Relaxed structures: Fm-3m Rh(110) on Pnma CaTiO3(100)

4 cells of Rh(110) on 1 of CaTiO3(100), with [1-10] along [001]; the film is strained by +0.4% and −0.1% in the plane and +0.1% along its normal. The learned potential PET-MAD placed the film on the substrate, for up to three pairs of terminations. DFT then relaxed up to 6 Å on each side of the interface, with the rest of the substrate held and the rest of the film rigid, and the same atoms of each slab alone.

The interface (Ca14O42Rh36Ti14), relaxed in r2SCAN+rVV10:
106
Lattice="5.3625 0 0 0 7.62 0 0 0 44.8" pbc="T T F"
O 3.659 0.098 7.267
O 3.659 3.716 7.263
O 0.365 1.906 7.919
Ca 2.693 5.717 8.023
O 5.293 5.716 8.144
Ti 5.133 0.077 8.216
Ti 5.133 3.736 8.214
Ca 2.589 1.908 8.339
O 1.648 4.031 9.285
O 1.648 7.401 9.285
O 4.328 0.264 9.838
O 4.329 3.547 9.838
Ca 0.031 5.715 10.671
O 2.291 1.906 10.813
Ti 2.605 3.816 10.875
Ti 2.604 7.617 10.875
O 3.076 5.715 10.971
Ca 5.276 1.905 11.198
O 1.119 4.124 12.041
O 1.119 7.306 12.042
O 3.803 0.304 12.486
O 3.803 3.506 12.486
Ca 2.637 5.715 13.404
O 0.408 1.905 13.53
Ti 0 0 13.629
Ti 0 3.81 13.629
O 4.954 5.715 13.728
Ca 2.725 1.905 13.853
O 1.559 4.114 14.771
O 1.559 7.316 14.771
O 4.24 0.304 15.208
O 4.24 3.506 15.208
Ca 0.044 5.715 16.126
O 2.273 1.905 16.252
Ti 2.681 0 16.351
Ti 2.681 3.81 16.351
O 3.089 5.715 16.45
Ca 5.319 1.905 16.575
O 1.122 4.114 17.493
O 1.122 7.316 17.493
O 3.803 0.304 17.93
O 3.803 3.506 17.93
Ca 2.637 5.715 18.848
O 0.408 1.905 18.974
Ti 0 0 19.073
Ti 0 3.81 19.073
O 4.954 5.715 19.172
Ca 2.725 1.905 19.297
O 1.559 4.106 20.201
O 1.559 7.324 20.201
O 4.24 0.306 20.659
O 4.24 3.504 20.659
Ca 0.038 5.715 21.554
O 2.28 1.905 21.705
Ti 2.692 -0.001 21.786
Ti 2.692 3.81 21.786
O 3.072 5.715 21.863
Ca 5.32 1.905 22.003
O 1.086 4.09 22.883
O 1.086 7.34 22.883
O 3.741 0.259 23.408
O 3.741 3.55 23.408
Ca 2.665 5.715 24.264
O 0.229 1.905 24.377
Ti 0.021 3.851 24.452
O 4.969 5.715 24.509
Ti 0.021 7.578 24.452
Ca 2.579 1.905 24.648
O 1.718 3.96 25.472
O 1.717 7.47 25.472
Rh 3.15 3.837 27.045
Rh 3.15 7.593 27.044
Rh 0.497 3.829 27.087
Rh 0.497 7.602 27.087
Rh 4.508 1.905 28.297
Rh 4.516 5.715 28.336
Rh 1.831 1.905 28.373
Rh 1.828 5.715 28.405
Rh 0.475 0.007 29.684
Rh 3.178 0.005 29.657
Rh 0.475 3.803 29.684
Rh 3.178 3.804 29.658
Rh 1.826 1.905 31.037
Rh 4.507 1.905 31.02
Rh 1.826 5.715 31.041
Rh 4.506 5.715 31.028
Rh 0.487 0 32.373
Rh 3.168 0 32.373
Rh 0.487 3.81 32.373
Rh 3.168 3.81 32.373
Rh 1.828 1.905 33.666
Rh 4.509 1.905 33.666
Rh 1.828 5.715 33.666
Rh 4.509 5.715 33.666
Rh 0.489 0.001 35.035
Rh 3.17 0.001 35.035
Rh 0.489 3.811 35.035
Rh 3.17 3.811 35.035
Rh 1.83 1.905 36.393
Rh 4.511 1.905 36.393
Rh 1.83 5.715 36.393
Rh 4.511 5.715 36.393
Rh 0.493 3.807 37.592
Rh 3.174 3.807 37.592
Rh 0.493 7.617 37.592
Rh 3.174 7.617 37.592

The strained slab of Fm-3m Rh(110) alone (Rh36), relaxed in r2SCAN+rVV10:
36
Lattice="5.3625 0 0 0 7.62 0 0 0 24" pbc="T T F"
Rh 0.485 0.002 6.771
Rh 3.166 0.002 6.771
Rh 0.485 3.812 6.771
Rh 3.166 3.812 6.771
Rh 1.826 1.907 7.982
Rh 4.507 1.907 7.982
Rh 1.826 5.717 7.982
Rh 4.507 5.717 7.982
Rh 0.485 0.002 9.33
Rh 3.166 0.002 9.33
Rh 0.485 3.812 9.33
Rh 3.166 3.812 9.33
Rh 1.825 1.907 10.684
Rh 4.506 1.907 10.684
Rh 1.825 5.717 10.684
Rh 4.506 5.717 10.684
Rh 0.484 0.002 12.011
Rh 3.165 0.002 12.011
Rh 0.484 3.812 12.011
Rh 3.165 3.812 12.011
Rh 1.825 1.907 13.303
Rh 4.506 1.907 13.303
Rh 1.825 5.717 13.303
Rh 4.506 5.717 13.303
Rh 0.486 0.003 14.672
Rh 3.167 0.003 14.672
Rh 0.486 3.813 14.672
Rh 3.167 3.813 14.672
Rh 1.827 1.907 16.031
Rh 4.508 1.907 16.031
Rh 1.827 5.717 16.031
Rh 4.508 5.717 16.031
Rh 0.49 -0.001 17.23
Rh 3.171 -0.001 17.23
Rh 0.49 3.809 17.23
Rh 3.171 3.809 17.23
